Relaxed crystal structures

YFePt2 (P63/mmc), relaxed in r2SCAN:
{"group": "P6_3/mmc", "cell": {"a": 4.322, "c": 9.208}, "sites": [["Fe", "2a", 0, 0, 0], ["Y", "2c", "1/3", "2/3", 0.25], ["Pt", "4f", "1/3", "2/3", 0.5766]]}

Fe2WTe4 (I-42m), relaxed in r2SCAN:
{"group": "I-42m", "cell": {"a": 5.768, "c": 12.731}, "sites": [["W", "2a", 0, 0, 0], ["Fe", "4c", 0, 0.5, 0], ["Te", "8i", 0.2493, 0.2493, 0.1275]]}

Fe2TaTe4 (I-42m), relaxed in r2SCAN:
{"group": "I-42m", "cell": {"a": 5.852, "c": 12.894}, "sites": [["Ta", "2a", 0, 0, 0], ["Fe", "4c", 0, 0.5, 0], ["Te", "8i", 0.255, 0.255, 0.1261]]}

Fe2TaTe4 (P-42m), relaxed in r2SCAN:
{"group": "P-42m", "cell": {"a": 5.855, "c": 6.464}, "sites": [["Ta", "1a", 0, 0, 0], ["Fe", "2e", 0.5, 0, 0], ["Te", "4n", 0.2546, 0.2546, 0.2515]]}

FeTe (P42/mmc), relaxed in r2SCAN:
{"group": "P4_2/mmc", "cell": {"a": 3.982, "c": 7.343}, "sites": [["Fe", "2c", 0, 0.5, 0], ["Te", "2e", 0, 0, 0.25]]}
